Relaxed crystal structures

Ba2Zn3Si (Fmmm), relaxed in r2SCAN:
{"group": "Fmmm", "cell": {"a": 9.037, "b": 9.532, "c": 15.432}, "sites": [["Ba", "8f", 0.25, 0.25, 0.25], ["Ba", "8h", 0, 0.229, 0], ["Zn", "8i", 0, 0, 0.1742], ["Zn", "16n", 0.2364, 0, 0.4154], ["Si", "8i", 0, 0, 0.3354]]}

YScZn (Pnma), relaxed in r2SCAN:
{"group": "Pnma", "cell": {"a": 6.311, "b": 4.969, "c": 8.819}, "sites": [["Y", "4c", 0.1797, 0.25, 0.0796], ["Sc", "4c", 0.0131, 0.25, 0.6989], ["Zn", "4c", 0.2086, 0.25, 0.4065]]}

YScZn (P4/nmm), relaxed in r2SCAN:
{"group": "P4/nmm", "origin": 2, "cell": {"a": 3.455, "c": 11.791}, "sites": [["Y", "2c", 0.25, 0.25, 0.1197], ["Sc", "2c", 0.25, 0.25, 0.4101], ["Zn", "2c", 0.25, 0.25, 0.7137]]}

Ba2CuZn (P63/mmc), relaxed in r2SCAN:
{"group": "P6_3/mmc", "cell": {"a": 4.538, "c": 17.052}, "sites": [["Ba", "4f", "1/3", "2/3", 0.6261], ["Cu", "2b", 0, 0, 0.25], ["Zn", "2c", "1/3", "2/3", 0.25]]}

Ba2CuZn (Amm2), relaxed in r2SCAN:
{"group": "Amm2", "cell": {"a": 4.465, "b": 4.484, "c": 14.698}, "sites": [["Ba", "2a", 0, 0, 0.138], ["Ba", "2b", 0.5, 0, 0.8742], ["Cu", "2a", 0, 0, 0.4705], ["Zn", "2b", 0.5, 0, 0.5469]]}

ZrAuZn4 (P6/mmm), relaxed in r2SCAN:
{"group": "P6/mmm", "cell": {"a": 4.291, "c": 6.012}, "sites": [["Zr", "1a", 0, 0, 0], ["Au", "1b", 0, 0, 0.5], ["Zn", "4h", "1/3", "2/3", 0.2559]]}

ZrAuZn4 (I-4m2), relaxed in r2SCAN:
{"group": "I-4m2", "cell": {"a": 4.839, "c": 8.14}, "sites": [["Zr", "2a", 0, 0, 0], ["Au", "2c", 0, 0.5, 0.25], ["Zn", "8i", 0.2459, 0, 0.3672]]}

ScAuZn4 (I-4m2), relaxed in r2SCAN:
{"group": "I-4m2", "cell": {"a": 4.838, "c": 8.076}, "sites": [["Sc", "2a", 0, 0, 0], ["Au", "2c", 0, 0.5, 0.25], ["Zn", "8i", 0.2453, 0, 0.3678]]}

Na2Ag5Zn5 (Pmmm), relaxed in r2SCAN:
{"group": "Pmmm", "cell": {"a": 4.483, "b": 5.261, "c": 9.331}, "sites": [["Na", "1a", 0, 0, 0], ["Na", "1g", 0, 0.5, 0.5], ["Ag", "1d", 0.5, 0, 0.5], ["Ag", "2q", 0, 0, 0.3177], ["Ag", "2r", 0, 0.5, 0.1652], ["Zn", "1f", 0.5, 0.5, 0], ["Zn", "4v", 0.5, 0.2498, 0.2452]]}
